Relaxed structures from a DFT study of self-trapped holes (a peroxide at charge +2) in amorphous Ga-Zn oxide (Ga:Zn = 2:1)

They can include metastable forms and reference structures, such as a clean host or a free molecule. Learned potentials proposed many of the starting structures, and made any amorphous part.

A periodic cell (Ga48O96Zn24, charge +1, net moment 1 μB), relaxed in HSE06:
168
Lattice="12.9038 0 0 0 12.9038 0 0 0 12.9038" pbc="T T T"
O 6.677 6.258 0.071
O 9.042 0.226 0.2
Ga 5.606 2.653 0.154
O 10.922 2.708 0.15
Zn 2.51 4.615 0.196
Ga 9.133 3.273 0.312
O 9.381 5.109 0.307
Ga 12.231 10.913 0.289
O 5.83 0.688 0.359
Ga 4.77 9.286 0.502
O 4.338 11.042 0.54
O 0.8 3.691 0.613
O 3.783 3.033 0.753
O 1.777 0.76 1.078
O 9.093 10.38 1.097
O 11.55 12.522 1.096
O 11.912 6.139 1.317
O 6.395 8.915 1.335
O 11.688 9.483 1.327
Ga 9.748 12.025 1.502
Ga 1.874 7.716 1.578
Ga 5.242 12.25 1.563
Ga 6.975 7.135 1.701
O 8.791 7.294 1.741
O 3.629 8.374 1.668
O 2.034 5.893 1.804
Ga 10.129 6.07 1.851
Zn 12.878 0.813 2.026
O 5.989 3.098 1.965
O 8.979 2.622 2.051
Zn 0.314 4.84 2.096
Ga 7.658 10.003 2.075
O 6.817 11.677 2.365
Ga 4.212 3.283 2.525
Ga 2.543 0.565 2.742
Zn 10.663 3.042 2.734
Ga 7.481 2.952 3.031
O 0.975 8.493 3.014
Ga 12.125 9.12 3.025
O 4.072 12.477 2.978
O 12.358 2.436 3.061
O 5.887 6.902 3.131
O 10.329 4.908 3.26
Ga 4.504 8.077 3.317
O 9.409 12.261 3.281
O 3.12 2.174 3.51
O 0.976 12.855 3.464
O 4.163 4.67 3.636
O 10.969 7.794 3.681
Zn 2.499 5.577 3.812
O 8.048 9.373 3.788
Ga 7.678 12.591 3.784
O 7.6 4.509 3.943
O 7.164 1.408 4.001
O 5.037 9.696 4.026
O 0.593 4.873 4.071
O 11.979 10.619 4.126
O 3.095 7.419 4.337
Zn 5.841 5.293 4.37
Zn 3.818 11.22 4.53
Ga 0.171 3.108 4.63
Ga 9.41 8.27 4.572
Zn 12.115 6.374 4.679
Ga 9.243 5.115 4.811
O 1.928 10.633 4.772
Zn 10.249 11.176 4.752
Ga 0.426 11.734 4.785
Ga 1.801 8.778 4.857
Ga 6.628 9.887 4.936
O 8.488 6.796 5.046
O 7.156 11.616 5.269
Ga 3.06 2.368 5.413
O 1.307 1.907 5.482
O 0.433 7.659 5.545
Zn 6.2 1.787 5.608
O 4.338 1.212 5.914
O 10.874 5.602 5.855
O 9.831 9.466 5.936
O 5.255 6.163 6.113
O 9.607 12.339 6.112
O 12.082 2.938 6.159
O 6.221 3.581 6.205
O 9.195 3.712 6.152
O 3.041 4.012 6.209
O 12.552 12.61 6.249
Zn 7.05 6.907 6.319
Zn 3.691 7.175 6.422
O 6.604 8.796 6.388
O 4.406 11.337 6.444
O 2.753 8.843 6.534
Ga 10.893 4.101 6.902
Ga 0.227 1.402 6.985
Ga 7.966 12.258 7.006
O 6.691 0.672 7.144
Zn 4.823 4.48 7.11
Ga 4.933 0.034 7.225
Ga 7.7 3.882 7.192
O 12.588 9.011 7.255
Ga 10.851 12.624 7.413
Ga 10.794 9.389 7.466
Ga 3.339 10.247 7.493
O 2.348 6.414 7.574
Zn 0.747 7.398 7.583
O 7.597 5.667 7.718
Ga 2.318 4.643 7.816
O 11.529 1.281 8.085
Ga 6.354 9.37 8.078
O 7.068 11.048 8.186
O 11.269 11.041 8.35
O 1.442 1.264 8.374
O 2.05 11.147 8.388
O 9.061 0.018 8.507
Zn 0.336 10.439 8.509
O 0.789 4.099 8.574
O 10.86 4.275 8.735
O 4.601 9.362 8.664
O 7.811 3.059 8.794
O 3.845 4.133 8.781
O 4.404 0.109 8.925
O 12.507 6.706 9.03
O 10.234 8.56 9.067
O 7.299 8.187 9.185
Zn 2.485 12.803 9.28
Ga 8.309 1.417 9.381
Ga 7.18 6.28 9.362
Ga 12.402 4.959 9.546
Zn 1.407 2.583 9.726
Ga 11.31 1.64 9.848
Zn 9.239 4.046 9.817
Ga 11.762 8.043 10.021
Ga 7.194 11.521 10.006
O 5.628 5.884 10.143
O 0.263 9.235 10.105
Ga 8.732 8.857 10.18
Zn 10.564 11.401 10.29
O 8.746 10.66 10.384
O 9.637 2.208 10.466
O 8.515 5.673 10.495
Ga 4.538 9.661 10.5
O 7.183 0.428 10.578
Zn 4.777 0.964 10.558
O 12.533 2.743 10.631
Ga 4.047 4.084 10.606
O 11.465 0.114 10.816
O 5.816 10.842 10.906
O 2.9 10.05 11.127
O 5.19 2.725 11.238
O 2.429 3.25 11.174
O 2.982 0.348 11.251
O 12.461 5.217 11.436
Ga 1.292 9.345 11.603
O 11.223 7.666 11.716
Ga 5.235 6.53 11.784
O 4.853 8.329 11.832
O 8.635 8.14 11.853
O 11.105 10.473 11.858
O 3.834 5.391 11.954
Ga 8.429 6.353 12.2
Ga 12.407 3.552 12.269
Ga 7.497 0.789 12.397
Zn 10.808 0.812 12.433
Zn 2.759 11.704 12.357
Zn 2.471 1.827 12.532
O 7.555 2.652 12.526
Ga 12.47 6.715 12.569
O 1.123 7.803 12.74
Zn 10.119 9.095 12.847
O 1.073 10.762 12.789
